Relaxed structures from a DFT study of the reaction O-H* + Zr(NEtMe)4 → O-Zr(NEtMe)3* + HNEtMe (first ligand exchange) on hydroxylated monoclinic ZrO2(001), with 7.5 bridging OH per nm²

They can include metastable forms and reference structures, such as a clean host or a free molecule. Learned potentials proposed many of the starting structures, and made any amorphous part.

A slab (C12H48N4O72Zr33), relaxed in r2SCAN+rVV10 with the first 36 atoms held:
169
Lattice="10.2553 0 0 0 10.4642 0 0 0 30" pbc="T T F"
H 3.344 1.965 6.001
H 8.471 1.965 6.001
H 3.344 7.197 6
H 8.47 7.197 6.002
O 3.894 1.322 6.456
O 9.021 1.323 6.457
O 3.893 6.554 6.456
O 9.021 6.554 6.457
H 0.603 0.282 6.557
H 5.73 0.278 6.562
H 0.602 5.511 6.561
H 5.73 5.51 6.561
O 4.349 3.903 6.783
O 9.478 3.904 6.783
O 4.349 9.136 6.783
O 9.477 9.136 6.783
O 1.222 0.825 7.076
O 6.349 0.824 7.077
O 1.222 6.057 7.077
O 6.349 6.056 7.077
Zr 3.026 5.014 7.702
Zr 8.153 5.014 7.702
Zr 3.026 10.246 7.702
Zr 8.154 10.246 7.702
Zr 5.121 2.435 7.93
Zr 10.249 2.435 7.93
Zr 5.122 7.667 7.93
Zr 10.249 7.667 7.93
O 1.74 3.493 8.247
O 6.868 3.492 8.246
O 1.74 8.725 8.247
O 6.868 8.724 8.246
O 3.649 1.244 9.036
O 8.777 1.244 9.037
O 3.649 6.476 9.036
O 8.777 6.476 9.037
O 4.073 3.923 9.33
O 9.195 3.924 9.339
O 4.078 9.157 9.329
O 9.191 9.16 9.351
O 5.993 1.636 9.847
O 5.989 6.874 9.839
O 0.846 1.657 9.861
O 0.853 6.886 9.857
Zr 2.502 2.795 10.231
Zr 7.626 2.8 10.244
Zr 2.5 8.037 10.233
Zr 7.617 8.038 10.247
Zr 4.774 0.213 10.678
Zr 9.88 0.226 10.684
Zr 4.761 5.452 10.664
Zr 9.882 5.454 10.675
O 1.33 9.554 10.95
O 1.321 4.295 10.969
O 6.446 4.285 10.984
O 6.45 9.514 11.02
O 3.197 1.331 11.622
O 3.189 6.563 11.617
O 8.311 6.58 11.631
O 8.304 1.342 11.66
O 3.662 3.872 11.902
O 8.787 3.875 11.925
O 3.671 9.102 11.891
O 8.784 9.125 11.96
O 5.542 6.162 12.544
O 0.38 0.895 12.595
O 5.536 0.916 12.58
O 0.367 6.111 12.581
Zr 2.083 4.983 12.848
Zr 7.225 4.992 12.874
Zr 2.09 10.214 12.851
Zr 7.243 10.243 12.929
Zr 4.338 2.416 13.293
Zr 9.469 2.419 13.334
Zr 4.366 7.653 13.284
Zr 9.459 7.651 13.316
O 0.937 8.672 13.55
O 0.894 3.514 13.653
O 6.013 3.539 13.664
O 6.024 8.801 13.703
O 2.758 1.289 14.2
O 2.784 6.514 14.186
O 7.878 6.518 14.234
O 7.887 1.308 14.311
O 3.232 9.204 14.443
O 3.208 3.972 14.476
O 8.344 3.986 14.509
O 8.37 9.226 14.617
O 5.062 1.775 15.311
O 5.087 6.977 15.278
O 10.193 7.01 15.31
O 10.172 1.833 15.355
Zr 1.74 7.972 15.507
Zr 1.717 2.788 15.598
Zr 6.831 2.782 15.585
Zr 6.816 8.062 15.627
Zr 3.805 0.201 15.809
Zr 3.805 5.444 15.815
Zr 8.926 5.472 15.851
Zr 8.982 0.277 16.02
O 0.594 9.704 16.051
O 0.543 4.496 16.348
O 5.647 4.486 16.317
O 5.531 9.566 16.402
H 1.141 10.25 16.644
H 6.277 5.109 16.727
O 2.494 1.31 16.755
H 1.164 5.112 16.789
O 2.47 6.531 16.755
O 7.631 6.62 16.812
O 7.442 1.312 16.918
O 8.062 3.889 17.012
O 2.884 9.086 17.007
O 2.975 3.884 17.064
O 7.963 9.2 17.277
H 3.425 8.4 17.408
H 5.714 9.723 17.408
H 3.519 3.211 17.483
H 8.508 8.482 17.624
H 9.663 2.662 17.833
H 7.908 3.659 17.941
H 0.127 8.221 18.003
H 5.394 2.533 18.071
N 9.713 0.582 18.278
H 0.984 2.058 18.362
H 5.126 7.82 18.447
H 1.44 10.325 18.417
C 10.156 1.971 18.511
H 4.305 0.802 18.82
H 5.734 4.085 18.822
C 0.475 10.177 18.915
Zr 7.543 0.526 18.996
C 5.642 3.011 19.025
C 0.182 8.69 18.989
N 5.768 9.768 19.04
H 6.749 7.897 19.129
C 5.748 8.324 19.212
H 3.666 9.685 19.152
C 4.478 10.368 19.424
H 9.965 2.313 19.54
H 0.998 8.193 19.519
H 9.517 8.491 19.543
N 6.839 2.425 19.589
H 4.773 2.885 19.693
H 0.637 0.066 19.937
H 8.766 4.399 20.051
H 7.169 5.16 20.051
H 5.339 8.027 20.186
C 7.828 4.488 20.607
C 7.198 3.112 20.827
C 4.333 0.279 20.895
N 8.182 10.404 20.932
H 3.374 0.778 21.055
H 8.234 7.576 21.11
H 5.135 0.953 21.206
H 9.791 1.294 21.179
H 6.467 9.291 21.35
H 7.895 2.489 21.388
H 6.304 3.224 21.462
H 4.358 9.863 21.54
H 8.051 4.966 21.563
C 9.298 0.469 21.694
C 7.44 9.481 21.788
H 10.072 10.184 21.914
C 8.128 8.138 22.039
H 9.12 8.255 22.479
H 8.952 0.856 22.667
H 7.531 7.534 22.727
H 7.251 9.966 22.76

A slab (C12H48N4O72Zr33), relaxed in r2SCAN+rVV10 with the first 36 atoms held:
169
Lattice="10.2553 0 0 0 10.4642 0 0 0 30" pbc="T T F"
H 3.344 1.965 6.001
H 8.471 1.965 6.001
H 3.344 7.197 6
H 8.47 7.197 6.002
O 3.894 1.322 6.456
O 9.021 1.323 6.457
O 3.893 6.554 6.456
O 9.021 6.554 6.457
H 0.603 0.282 6.557
H 5.73 0.278 6.562
H 0.602 5.511 6.561
H 5.73 5.51 6.561
O 4.349 3.903 6.783
O 9.478 3.904 6.783
O 4.349 9.136 6.783
O 9.477 9.136 6.783
O 1.222 0.825 7.076
O 6.349 0.824 7.077
O 1.222 6.057 7.077
O 6.349 6.056 7.077
Zr 3.026 5.014 7.702
Zr 8.153 5.014 7.702
Zr 3.026 10.246 7.702
Zr 8.154 10.246 7.702
Zr 5.121 2.435 7.93
Zr 10.249 2.435 7.93
Zr 5.122 7.667 7.93
Zr 10.249 7.667 7.93
O 1.74 3.493 8.247
O 6.868 3.492 8.246
O 1.74 8.725 8.247
O 6.868 8.724 8.246
O 3.649 1.244 9.036
O 8.777 1.244 9.037
O 3.649 6.476 9.036
O 8.777 6.476 9.037
O 4.073 3.924 9.33
O 9.195 3.924 9.338
O 4.078 9.157 9.329
O 9.191 9.159 9.35
O 5.992 1.637 9.847
O 5.988 6.875 9.84
O 0.846 1.657 9.86
O 0.853 6.885 9.857
Zr 2.501 2.796 10.231
Zr 7.626 2.801 10.244
Zr 2.5 8.036 10.234
Zr 7.617 8.038 10.247
Zr 4.773 0.214 10.677
Zr 9.88 0.226 10.684
Zr 4.76 5.453 10.665
Zr 9.882 5.455 10.674
O 1.321 4.295 10.968
O 6.446 4.287 10.983
O 6.45 9.514 11.019
O 1.33 9.553 10.951
O 3.196 1.332 11.621
O 3.189 6.564 11.618
O 8.31 6.579 11.632
O 8.304 1.341 11.66
O 3.662 3.873 11.902
O 8.788 3.874 11.923
O 3.671 9.103 11.893
O 8.784 9.123 11.957
O 5.541 6.163 12.547
O 0.381 0.895 12.592
O 5.536 0.917 12.579
O 0.368 6.112 12.581
Zr 2.082 4.984 12.849
Zr 7.226 4.995 12.872
Zr 2.089 10.214 12.851
Zr 7.242 10.241 12.927
Zr 4.339 2.416 13.292
Zr 9.468 2.417 13.333
Zr 9.458 7.65 13.318
Zr 4.366 7.655 13.287
O 0.934 8.676 13.555
O 0.894 3.513 13.651
O 6.012 3.542 13.661
O 6.023 8.802 13.704
O 2.758 1.29 14.199
O 2.783 6.516 14.186
O 7.874 6.52 14.238
O 7.886 1.307 14.31
O 3.23 9.206 14.446
O 3.208 3.974 14.475
O 8.345 3.988 14.504
O 8.371 9.227 14.608
O 5.061 1.779 15.312
O 5.082 6.986 15.288
O 10.19 7.006 15.311
O 10.174 1.827 15.351
Zr 1.733 7.972 15.508
Zr 1.716 2.788 15.593
Zr 6.832 2.793 15.578
Zr 6.824 8.059 15.629
Zr 3.806 0.204 15.809
Zr 3.802 5.448 15.815
Zr 8.92 5.466 15.86
Zr 8.973 0.274 16.018
O 0.583 9.696 16.069
O 0.542 4.495 16.343
O 5.641 4.483 16.317
O 5.544 9.581 16.406
H 1.135 10.245 16.654
O 2.495 1.307 16.751
H 1.162 5.114 16.782
H 6.268 5.09 16.753
O 2.462 6.528 16.756
O 7.63 6.623 16.817
O 7.441 1.333 16.916
O 8.055 3.894 17.017
O 2.882 9.082 17.007
O 2.972 3.881 17.063
O 7.973 9.206 17.255
H 3.423 8.394 17.407
H 5.795 9.799 17.368
H 3.522 3.204 17.467
H 8.512 8.494 17.618
H 9.712 2.679 17.809
H 7.893 3.598 17.94
H 0.094 8.217 18.056
H 5.455 2.849 18.18
N 9.719 0.602 18.285
H 1.03 2.033 18.304
C 10.206 1.983 18.482
H 5.155 7.989 18.536
H 1.425 10.295 18.455
H 4.501 1.057 18.761
H 3.74 9.963 18.911
C 0.452 10.181 18.946
Zr 7.586 0.685 19.025
H 5.849 4.347 19.013
C 0.12 8.702 19.036
C 5.776 3.256 19.142
N 5.839 9.935 19.068
H 6.773 8.054 19.229
C 4.544 0.118 19.324
C 5.78 8.501 19.291
H 10.059 2.346 19.51
N 7.048 2.68 19.534
H 0.904 8.199 19.607
H 9.431 8.534 19.558
H 4.966 3.07 19.863
H 0.609 0.079 19.965
H 5.36 8.245 20.271
H 7.65 4.472 20.437
C 7.601 3.396 20.679
C 4.223 0.422 20.784
H 8.634 3.076 20.834
H 3.255 0.926 20.85
N 8.188 0.141 20.988
H 4.982 1.069 21.228
H 9.886 1.393 21.177
H 8.118 7.789 21.271
H 6.419 9.592 21.446
H 4.16 9.974 21.38
C 9.316 0.657 21.742
H 5.815 3.593 21.914
C 7.403 9.749 21.877
C 6.837 3.217 21.987
H 10.027 10.34 22.048
C 8.027 8.387 22.18
H 6.798 2.159 22.254
H 9.019 8.476 22.624
H 8.973 1.152 22.666
H 7.332 3.76 22.795
H 7.24 10.277 22.833
H 7.4 7.833 22.883

A slab (C12H48N4O72Zr33), relaxed in r2SCAN+rVV10 with the first 36 atoms held:
169
Lattice="10.2553 0 0 0 10.4642 0 0 0 30" pbc="T T F"
H 3.344 1.965 6.001
H 8.471 1.965 6.001
H 3.344 7.197 6
H 8.47 7.197 6.002
O 3.894 1.322 6.456
O 9.021 1.323 6.457
O 3.893 6.554 6.456
O 9.021 6.554 6.457
H 0.603 0.282 6.557
H 5.73 0.278 6.562
H 0.602 5.511 6.561
H 5.73 5.51 6.561
O 4.349 3.903 6.783
O 9.478 3.904 6.783
O 4.349 9.136 6.783
O 9.477 9.136 6.783
O 1.222 0.825 7.076
O 6.349 0.824 7.077
O 1.222 6.057 7.077
O 6.349 6.056 7.077
Zr 3.026 5.014 7.702
Zr 8.153 5.014 7.702
Zr 3.026 10.246 7.702
Zr 8.154 10.246 7.702
Zr 5.121 2.435 7.93
Zr 10.249 2.435 7.93
Zr 5.122 7.667 7.93
Zr 10.249 7.667 7.93
O 1.74 3.493 8.247
O 6.868 3.492 8.246
O 1.74 8.725 8.247
O 6.868 8.724 8.246
O 3.649 1.244 9.036
O 8.777 1.244 9.037
O 3.649 6.476 9.036
O 8.777 6.476 9.037
O 4.073 3.923 9.33
O 9.195 3.924 9.338
O 4.078 9.157 9.33
O 9.191 9.159 9.35
O 5.992 1.637 9.847
O 5.988 6.874 9.839
O 0.848 1.655 9.859
O 0.854 6.884 9.855
Zr 2.502 2.795 10.232
Zr 7.626 2.801 10.244
Zr 2.499 8.037 10.234
Zr 7.617 8.038 10.247
Zr 4.774 0.214 10.678
Zr 9.881 0.227 10.684
Zr 4.761 5.453 10.664
Zr 9.882 5.455 10.674
O 1.32 4.294 10.971
O 6.447 4.287 10.982
O 6.451 9.515 11.018
O 1.329 9.552 10.953
O 3.196 1.332 11.624
O 3.189 6.565 11.618
O 8.312 6.58 11.63
O 8.304 1.342 11.659
O 3.661 3.873 11.904
O 8.788 3.875 11.925
O 3.67 9.104 11.894
O 8.785 9.125 11.959
O 5.541 6.161 12.544
O 0.382 0.898 12.592
O 5.535 0.916 12.579
O 0.37 6.116 12.578
Zr 2.082 4.983 12.849
Zr 7.224 4.991 12.873
Zr 2.089 10.214 12.854
Zr 7.244 10.243 12.927
Zr 4.337 2.415 13.294
Zr 9.47 2.42 13.334
Zr 4.365 7.652 13.284
Zr 9.46 7.652 13.315
O 0.933 8.681 13.559
O 0.89 3.521 13.658
O 6.013 3.535 13.66
O 6.026 8.798 13.698
O 2.753 1.288 14.206
O 2.783 6.514 14.188
O 7.88 6.518 14.229
O 7.889 1.308 14.308
O 3.231 9.202 14.45
O 3.208 3.971 14.479
O 8.343 3.985 14.509
O 8.37 9.226 14.615
O 5.06 1.774 15.307
O 5.089 6.975 15.273
O 10.198 7.004 15.307
O 10.175 1.832 15.354
Zr 1.742 7.976 15.514
Zr 1.719 2.789 15.604
Zr 6.828 2.775 15.583
Zr 6.814 8.063 15.619
Zr 3.799 0.205 15.815
Zr 3.804 5.447 15.815
Zr 8.929 5.47 15.846
Zr 8.981 0.279 16.02
O 0.59 9.695 16.072
O 5.648 4.487 16.309
O 0.542 4.494 16.356
O 5.528 9.566 16.393
H 6.279 5.113 16.713
H 1.126 10.218 16.693
O 2.504 1.325 16.77
H 1.161 5.104 16.805
O 2.476 6.542 16.76
O 7.635 6.617 16.803
O 7.437 1.302 16.913
O 8.058 3.885 17.01
O 2.879 9.105 17.026
O 2.975 3.894 17.069
O 7.965 9.195 17.274
H 3.412 8.419 17.438
H 5.688 9.702 17.407
H 3.513 3.214 17.483
H 8.523 8.479 17.603
H 9.647 2.657 17.821
H 7.906 3.64 17.933
H 5.357 2.395 18.031
H 0.148 8.228 18.016
N 9.692 0.578 18.265
H 0.948 2.063 18.412
H 4.986 7.79 18.397
C 10.115 1.968 18.518
H 1.418 10.346 18.504
H 5.69 3.986 18.729
H 6.694 7.755 18.816
Zr 7.53 0.487 19.006
C 5.584 2.918 18.969
C 0.158 8.69 19.007
N 5.788 9.659 19.038
C 0.43 10.184 18.953
C 5.74 8.206 19.092
H 4.394 0.76 19.241
H 3.694 9.632 19.29
H 9.883 2.306 19.541
H 9.478 8.461 19.523
N 6.779 2.374 19.574
H 4.693 2.823 19.609
H 0.963 8.205 19.562
C 4.558 10.217 19.631
H 0.525 0.072 19.985
H 5.468 7.838 20.088
H 7.528 4.221 20.246
C 7.235 3.235 20.657
H 7.374 8.446 20.78
N 8.239 10.37 20.912
H 8.138 2.807 21.092
C 4.562 10.269 21.154
H 9.573 1.469 21.313
H 5.365 4.064 21.417
H 3.638 0.259 21.522
H 5.409 0.395 21.51
C 7.867 9.092 21.501
H 4.637 9.271 21.59
C 9.181 0.572 21.798
C 6.215 3.477 21.769
H 8.76 8.555 21.861
H 10.057 10.386 21.973
H 5.834 2.531 22.158
H 7.187 9.196 22.357
H 6.678 4.027 22.591
H 7.699 1.553 23.047
C 8.607 0.959 23.162
H 9.336 1.546 23.725
H 8.362 0.079 23.758

A slab (C12H48N4O72Zr33), relaxed in r2SCAN+rVV10 with the first 36 atoms held:
169
Lattice="10.2553 0 0 0 10.4642 0 0 0 30" pbc="T T F"
H 3.344 1.965 6.001
H 8.471 1.965 6.001
H 3.344 7.197 6
H 8.47 7.197 6.002
O 3.894 1.322 6.456
O 9.021 1.323 6.457
O 3.894 6.554 6.456
O 9.021 6.554 6.456
H 0.603 0.282 6.557
H 5.73 0.278 6.562
H 0.602 5.511 6.561
H 5.73 5.51 6.561
O 4.349 3.903 6.783
O 9.478 3.904 6.783
O 4.349 9.136 6.783
O 9.477 9.136 6.783
O 1.222 0.825 7.076
O 6.349 0.824 7.078
O 1.222 6.057 7.077
O 6.349 6.056 7.077
Zr 3.026 5.014 7.702
Zr 8.153 5.014 7.702
Zr 3.026 10.246 7.702
Zr 8.154 10.246 7.702
Zr 5.121 2.435 7.93
Zr 10.249 2.435 7.93
Zr 5.122 7.667 7.93
Zr 10.249 7.667 7.93
O 1.74 3.493 8.247
O 6.868 3.492 8.246
O 1.74 8.725 8.247
O 6.868 8.724 8.246
O 3.649 1.244 9.036
O 8.777 1.244 9.037
O 3.649 6.476 9.036
O 8.777 6.476 9.036
O 4.067 3.927 9.347
O 9.204 3.927 9.33
O 4.068 9.156 9.335
O 9.198 9.156 9.332
O 0.856 1.649 9.853
O 5.983 1.649 9.851
O 0.858 6.88 9.854
O 5.977 6.885 9.856
Zr 2.491 2.809 10.248
Zr 7.626 2.804 10.232
Zr 2.5 8.033 10.243
Zr 7.628 8.027 10.234
Zr 4.754 0.222 10.672
Zr 9.885 0.218 10.669
Zr 9.901 5.448 10.678
Zr 4.754 5.458 10.683
O 1.338 4.308 10.994
O 6.457 4.318 10.956
O 1.315 9.516 10.986
O 6.446 9.52 10.976
O 3.184 1.344 11.627
O 8.315 1.336 11.618
O 8.324 6.566 11.626
O 3.176 6.571 11.657
O 3.667 3.892 11.949
O 8.8 3.873 11.892
O 3.658 9.103 11.918
O 8.786 9.102 11.909
O 0.39 0.898 12.567
O 5.508 0.894 12.566
O 0.395 6.13 12.601
O 5.513 6.138 12.59
Zr 2.119 5.009 12.921
Zr 7.22 4.988 12.854
Zr 2.092 10.217 12.871
Zr 7.21 10.216 12.855
Zr 4.348 2.423 13.308
Zr 9.489 2.426 13.275
Zr 4.328 7.647 13.336
Zr 9.467 7.651 13.305
O 0.95 3.49 13.619
O 6.072 3.457 13.571
O 0.878 8.765 13.682
O 5.996 8.775 13.674
O 2.761 1.291 14.216
O 7.923 1.281 14.194
O 7.874 6.53 14.211
O 2.747 6.537 14.301
O 8.372 3.986 14.452
O 3.2 9.215 14.491
O 8.331 9.212 14.483
O 3.261 3.997 14.602
O 5.103 1.75 15.288
O 10.196 1.799 15.314
O 10.151 7.043 15.349
O 5.028 7.052 15.352
Zr 6.893 2.733 15.524
Zr 1.705 2.792 15.573
Zr 1.698 7.997 15.611
Zr 6.835 8.032 15.602
Zr 3.818 0.223 15.828
Zr 8.951 0.209 15.83
Zr 8.885 5.465 15.832
Zr 3.869 5.477 16.034
O 5.745 4.448 16.105
O 0.499 4.504 16.23
O 0.549 9.732 16.347
O 5.649 9.7 16.416
H 1.091 5.227 16.547
H 6.279 4.987 16.718
O 7.613 1.294 16.765
O 2.536 1.363 16.773
O 7.524 6.551 16.764
O 2.295 6.471 16.888
H 1.163 10.294 16.854
H 6.278 10.301 16.862
O 8.082 3.863 17.024
O 2.937 9.118 17.036
O 8.105 9.121 17.06
O 2.789 3.89 17.21
H 8.584 3.221 17.533
H 8.627 8.469 17.539
H 3.224 3.115 17.593
H 4.948 7.653 17.614
H 3.454 8.566 17.626
H 5.211 2.932 17.94
H 0.146 8.047 18.079
H 0.343 3.165 18.284
N 4.468 5.697 18.337
H 6.475 5.024 18.575
C 4.853 7.106 18.553
H 1.177 1.676 18.72
H 8.727 6.208 18.663
C 5.219 3.33 18.957
C 5.479 4.829 18.996
H 5.833 7.191 19.031
C 0.581 7.707 19.036
H 1.618 8.055 19.032
C 0.706 2.581 19.141
Zr 2.306 5.243 19.119
N 0.502 6.278 19.202
H 4.141 7.649 19.194
H 9.005 1.667 19.355
H 4.28 3.055 19.445
H 9.372 4.739 19.361
H 6.023 2.822 19.492
C 9.397 5.826 19.45
N 1.698 3.382 19.844
H 0.073 8.262 19.836
C 9.762 2.143 19.987
H 5.548 5.107 20.053
H 9.3 2.99 20.501
H 10.056 1.414 20.743
H 2.606 1.662 20.681
H 7.752 5.858 20.844
C 8.78 6.223 20.794
H 4.908 6.737 20.899
H 8.747 7.307 20.923
C 2.252 2.664 20.976
N 2.978 5.888 21.006
H 3.096 3.214 21.391
H 1.088 5.213 21.578
H 9.332 5.801 21.634
C 4.124 6.528 21.616
H 1.523 2.521 21.786
C 1.877 5.846 21.982
H 1.441 6.854 22.095
H 3.844 7.49 22.077
H 4.574 5.918 22.411
H 2.74 4.352 23.317
C 2.238 5.32 23.372
H 2.883 6.005 23.922
H 1.323 5.192 23.955

A slab (C9H39N3O72Zr33), relaxed in r2SCAN+rVV10 with the first 36 atoms held:
156
Lattice="10.2553 0 0 0 10.4642 0 0 0 30" pbc="T T F"
H 3.344 1.965 6.001
H 8.471 1.965 6.001
H 3.344 7.197 6
H 8.47 7.197 6.002
O 3.894 1.322 6.456
O 9.021 1.323 6.457
O 3.893 6.554 6.456
O 9.021 6.554 6.457
H 0.603 0.282 6.557
H 5.73 0.278 6.562
H 0.602 5.511 6.561
H 5.73 5.51 6.561
O 4.349 3.903 6.783
O 9.478 3.904 6.783
O 4.349 9.136 6.783
O 9.477 9.136 6.783
O 1.222 0.825 7.076
O 6.349 0.824 7.077
O 1.222 6.057 7.077
O 6.349 6.056 7.077
Zr 3.026 5.014 7.702
Zr 8.153 5.014 7.702
Zr 3.026 10.246 7.702
Zr 8.154 10.246 7.702
Zr 5.121 2.435 7.93
Zr 10.249 2.435 7.93
Zr 5.122 7.667 7.93
Zr 10.249 7.667 7.93
O 1.74 3.493 8.247
O 6.868 3.492 8.246
O 1.74 8.725 8.247
O 6.868 8.724 8.246
O 3.649 1.244 9.036
O 8.777 1.244 9.037
O 3.649 6.476 9.036
O 8.777 6.476 9.037
O 4.071 3.925 9.341
O 9.195 3.925 9.344
O 4.069 9.157 9.334
O 9.197 9.155 9.336
O 0.864 1.635 9.838
O 5.985 1.646 9.846
O 0.862 6.865 9.841
O 5.987 6.875 9.853
Zr 2.497 2.799 10.238
Zr 7.618 2.807 10.247
Zr 2.495 8.03 10.234
Zr 7.627 8.033 10.24
Zr 4.757 0.224 10.67
Zr 9.884 0.226 10.672
Zr 4.771 5.449 10.684
Zr 9.883 5.456 10.677
O 1.309 4.278 10.997
O 6.452 4.291 11.005
O 1.303 9.506 10.994
O 6.444 9.521 10.982
O 3.187 1.337 11.621
O 8.311 1.339 11.628
O 3.193 6.57 11.627
O 8.314 6.567 11.636
O 3.659 3.876 11.926
O 8.79 3.885 11.941
O 3.653 9.116 11.908
O 8.787 9.104 11.918
O 0.4 0.934 12.554
O 5.525 0.919 12.564
O 5.524 6.142 12.593
O 0.41 6.165 12.561
Zr 2.086 4.987 12.869
Zr 7.245 5.002 12.921
Zr 2.084 10.229 12.869
Zr 7.22 10.222 12.868
Zr 4.351 2.415 13.311
Zr 9.463 2.423 13.318
Zr 9.46 7.64 13.317
Zr 4.339 7.665 13.285
O 6.03 3.537 13.679
O 0.878 3.552 13.69
O 0.868 8.785 13.706
O 6.005 8.773 13.659
O 2.777 1.283 14.202
O 7.885 1.294 14.219
O 2.758 6.531 14.219
O 7.915 6.539 14.243
O 3.215 3.973 14.507
O 3.205 9.209 14.487
O 8.335 9.211 14.49
O 8.378 4.001 14.565
O 10.208 1.705 15.282
O 5.07 1.774 15.334
O 5.033 7.024 15.312
O 10.217 6.989 15.346
Zr 1.646 2.806 15.616
Zr 6.863 2.786 15.601
Zr 1.71 8.013 15.58
Zr 6.84 7.984 15.584
Zr 3.787 0.236 15.839
Zr 3.854 5.441 15.789
Zr 8.924 0.195 15.85
Zr 9.021 5.447 16.048
O 5.655 4.456 16.35
O 5.601 9.649 16.396
O 0.52 9.663 16.403
O 0.527 4.295 16.49
O 2.457 1.332 16.779
O 7.603 1.296 16.782
H 6.278 5.108 16.752
O 2.415 6.433 16.79
O 7.464 6.484 16.765
H 6.227 10.22 16.879
H 1.131 10.264 16.872
O 8.037 9.082 17.048
O 8.04 3.832 17.125
O 3.041 3.91 17.114
O 2.947 9.076 17.056
H 8.571 3.107 17.47
H 3.579 3.238 17.545
H 3.584 8.486 17.471
H 8.488 8.407 17.562
H 4.436 6.375 18.084
Zr 1.488 5.068 18.306
H 9.838 8.276 18.402
H 1.159 7.578 18.451
N 9.878 6.134 18.589
H 0.126 1.704 18.677
C 0.157 7.479 18.892
H 9.535 3.24 18.956
H 8.207 4.948 19.079
C 4.367 6.289 19.179
H 7.955 6.664 19.32
H 5.622 8.055 19.293
H 2.472 1.554 19.376
C 0.046 2.575 19.363
N 1.296 3.308 19.398
C 8.697 5.859 19.412
H 5.162 5.577 19.467
N 3.062 5.775 19.535
H 3.894 8.372 19.579
H 3.333 3.051 19.8
C 4.71 7.665 19.755
C 2.39 2.511 19.914
C 0.275 7.841 20.369
H 8.953 5.752 20.473
H 0.843 8.769 20.464
H 8.813 1.63 20.61
C 9.801 2.083 20.719
H 4.879 7.617 20.831
H 9.554 7.997 20.829
H 0.801 7.066 20.927
H 2.281 2.288 20.983
C 2.981 5.557 20.972
H 0.21 1.334 21.148
H 2.064 5.018 21.223
H 3.83 4.955 21.338
H 9.726 2.918 21.419
H 2.98 6.494 21.545

A slab (C9H39N3O72Zr33), relaxed in r2SCAN+rVV10 with the first 36 atoms held:
156
Lattice="10.2553 0 0 0 10.4642 0 0 0 30" pbc="T T F"
H 3.344 1.965 6.001
H 8.471 1.965 6.001
H 3.344 7.197 6
H 8.47 7.197 6.002
O 3.894 1.322 6.456
O 9.021 1.323 6.457
O 3.893 6.554 6.456
O 9.021 6.554 6.457
H 0.603 0.282 6.557
H 5.73 0.278 6.562
H 0.602 5.511 6.561
H 5.73 5.51 6.561
O 4.349 3.903 6.783
O 9.478 3.904 6.783
O 4.349 9.136 6.783
O 9.477 9.136 6.783
O 1.222 0.825 7.076
O 6.349 0.824 7.077
O 1.222 6.057 7.077
O 6.349 6.056 7.077
Zr 3.026 5.014 7.702
Zr 8.153 5.014 7.702
Zr 3.026 10.246 7.702
Zr 8.154 10.246 7.702
Zr 5.121 2.435 7.93
Zr 10.249 2.435 7.93
Zr 5.122 7.667 7.93
Zr 10.249 7.667 7.93
O 1.74 3.493 8.247
O 6.868 3.492 8.246
O 1.74 8.725 8.247
O 6.868 8.724 8.246
O 3.649 1.244 9.036
O 8.777 1.244 9.037
O 3.649 6.476 9.036
O 8.777 6.476 9.037
O 4.072 3.926 9.34
O 9.195 3.925 9.345
O 4.068 9.157 9.334
O 9.198 9.155 9.335
O 0.863 1.637 9.838
O 5.984 1.648 9.847
O 0.859 6.868 9.842
O 5.985 6.878 9.855
Zr 2.498 2.8 10.237
Zr 7.616 2.811 10.249
Zr 2.496 8.028 10.234
Zr 7.628 8.032 10.241
Zr 4.756 0.224 10.668
Zr 9.884 0.225 10.669
Zr 4.774 5.449 10.686
Zr 9.883 5.457 10.679
O 1.313 4.286 10.989
O 6.455 4.298 11.004
O 1.304 9.505 10.992
O 6.444 9.52 10.981
O 3.188 1.336 11.615
O 8.312 1.34 11.627
O 3.192 6.571 11.633
O 8.313 6.566 11.641
O 3.662 3.877 11.92
O 8.789 3.89 11.945
O 3.653 9.114 11.908
O 8.788 9.099 11.918
O 0.398 0.929 12.548
O 5.526 0.917 12.56
O 5.52 6.141 12.602
O 0.407 6.162 12.567
Zr 2.089 4.992 12.863
Zr 7.25 5.01 12.931
Zr 2.078 10.222 12.866
Zr 7.222 10.22 12.863
Zr 4.361 2.418 13.3
Zr 9.463 2.424 13.311
Zr 9.455 7.636 13.327
Zr 4.339 7.668 13.293
O 0.891 3.54 13.661
O 6.044 3.529 13.663
O 0.865 8.776 13.711
O 5.999 8.78 13.664
O 2.785 1.281 14.186
O 7.882 1.298 14.214
O 2.747 6.535 14.234
O 7.904 6.546 14.254
O 3.223 3.982 14.5
O 3.199 9.206 14.485
O 8.335 9.215 14.483
O 8.385 4.005 14.585
O 10.222 1.703 15.25
O 5.069 1.78 15.325
O 5.02 7.04 15.33
O 10.211 6.979 15.373
Zr 1.671 2.787 15.57
Zr 6.861 2.797 15.597
Zr 1.706 8.005 15.592
Zr 6.844 7.991 15.593
Zr 3.796 0.228 15.825
Zr 8.917 0.217 15.832
Zr 3.83 5.462 15.798
Zr 9.024 5.434 16.108
O 5.645 4.479 16.313
O 0.512 9.674 16.394
O 5.594 9.652 16.407
O 0.566 4.269 16.463
H 6.273 5.123 16.718
O 2.462 1.321 16.756
O 7.601 1.321 16.777
O 2.405 6.435 16.838
O 7.463 6.512 16.79
H 1.134 10.292 16.827
H 6.224 10.218 16.89
O 8.022 9.141 17.024
O 3.064 3.885 17.111
O 7.991 3.851 17.145
O 2.94 9.081 17.056
H 3.583 8.47 17.432
H 3.592 3.185 17.508
H 8.508 8.533 17.587
H 8.363 3.162 17.7
H 10.02 2.384 17.849
H 10.138 7.908 17.778
Zr 1.489 4.907 18.322
H 4.597 5.682 18.331
N 9.82 5.962 18.498
H 0.619 1.127 18.736
C 9.831 7.415 18.704
C 0.147 2.116 18.837
H 8.796 7.717 18.936
H 7.855 5.673 19.242
H 2.748 0.923 19.338
N 1.085 3.115 19.317
H 5.772 7.537 19.262
H 4.068 8.042 19.288
C 4.37 5.891 19.383
H 9.543 1.996 19.517
H 8.942 4.297 19.491
C 8.886 5.382 19.481
H 3.796 2.329 19.571
N 2.977 5.585 19.626
H 1.52 7.78 19.588
C 4.79 7.328 19.694
C 0.468 7.962 19.813
H 5.021 5.202 19.95
H 0.324 9.043 19.892
C 3.029 1.707 20.044
C 1.833 2.566 20.45
H 9.117 5.726 20.498
H 0.233 7.522 20.784
H 4.853 7.509 20.768
H 3.481 1.239 20.922
C 2.612 5.77 21.017
H 1.15 1.965 21.069
H 2.188 3.376 21.085
H 1.576 5.454 21.189
H 2.674 6.818 21.339
H 3.253 5.179 21.69
